Relaxed structures: In0.8125Ga0.1875As/In0.4375Al0.5625As on InP(001)

Each layer is strained to the substrate's lattice, and an alloy is one quasirandom cell.

A superlattice of the two layers (Al14As48Ga5In29), relaxed in r2SCAN:
96
Lattice="8.3226 0 0 0 8.3226 0 0 0 35.7949" pbc="T T T"
In 8.288 4.203 0.749
Ga 4.203 4.207 0.797
In 4.194 8.284 0.81
In 8.273 8.277 0.8
As 2.171 4.169 2.177
As 2.079 0 2.313
As 6.159 4.274 2.309
As 6.224 8.202 2.446
In 2.119 2.127 3.816
In 6.211 2.116 3.828
In 2.107 6.201 3.825
Ga 6.201 6.195 3.865
As 0.007 2.086 5.34
As 8.229 6.222 5.265
As 4.24 6.144 5.377
As 4.161 2.177 5.45
Ga 4.176 4.175 6.879
In 8.311 4.174 6.883
In 4.173 8.305 6.888
In 8.307 8.298 6.883
As 2.181 4.174 8.332
As 6.143 4.161 8.353
As 6.233 0 8.479
As 2.087 8.317 8.456
In 2.119 2.127 9.99
In 6.209 2.125 9.995
In 2.118 6.202 9.986
In 6.206 6.199 9.991
As 8.317 2.103 11.535
As 0.001 6.218 11.513
As 4.173 2.187 11.638
As 4.161 6.141 11.617
Ga 4.175 4.179 13.096
In 8.306 4.174 13.13
In 4.174 8.313 13.08
In 8.299 8.308 13.084
As 2.198 4.161 14.549
As 2.087 0.007 14.62
As 6.122 4.246 14.622
As 6.223 8.236 14.693
Ga 6.179 6.227 16.113
In 2.152 2.101 16.164
In 6.18 2.096 16.154
In 2.142 6.228 16.152
As 8.207 6.216 17.497
As 0.002 2.098 17.629
As 4.28 6.25 17.714
As 4.17 2.071 17.847
Al 4.198 4.194 19.123
In 8.28 8.278 19.111
In 8.277 4.199 19.15
Al 4.2 8.288 19.162
As 2.19 4.276 20.532
As 2.166 8.208 20.555
As 6.119 4.163 20.657
As 6.152 8.32 20.679
In 2.13 2.094 22.007
Al 6.195 2.095 22.025
Al 2.127 6.227 22.009
Al 6.197 6.227 22.021
As 0.001 6.143 23.309
As 8.219 2.178 23.416
As 4.161 6.242 23.443
As 4.271 2.078 23.551
Al 4.187 4.191 24.849
Al 8.289 4.194 24.834
In 8.286 8.289 24.845
Al 4.19 8.291 24.85
As 2.084 4.163 26.147
As 2.188 0.002 26.237
As 6.229 4.273 26.257
As 6.125 8.216 26.349
In 2.143 2.105 27.78
In 6.189 2.103 27.778
In 2.139 6.221 27.781
Al 6.194 6.224 27.779
As 8.22 6.25 29.146
As 0.004 2.071 29.262
As 4.278 6.222 29.348
As 4.167 2.094 29.461
Al 4.194 4.189 30.781
In 8.286 4.196 30.755
Al 4.193 8.29 30.758
In 8.286 8.285 30.791
As 2.173 4.268 32.173
As 2.198 8.214 32.196
As 6.115 0.001 32.306
As 6.145 4.161 32.285
Al 2.133 6.227 33.641
Al 6.195 6.229 33.646
In 2.136 2.092 33.658
Al 6.192 2.095 33.658
As 0.001 6.256 34.911
As 8.213 2.064 35.036
As 4.166 6.152 35.066
As 4.28 2.176 35.191
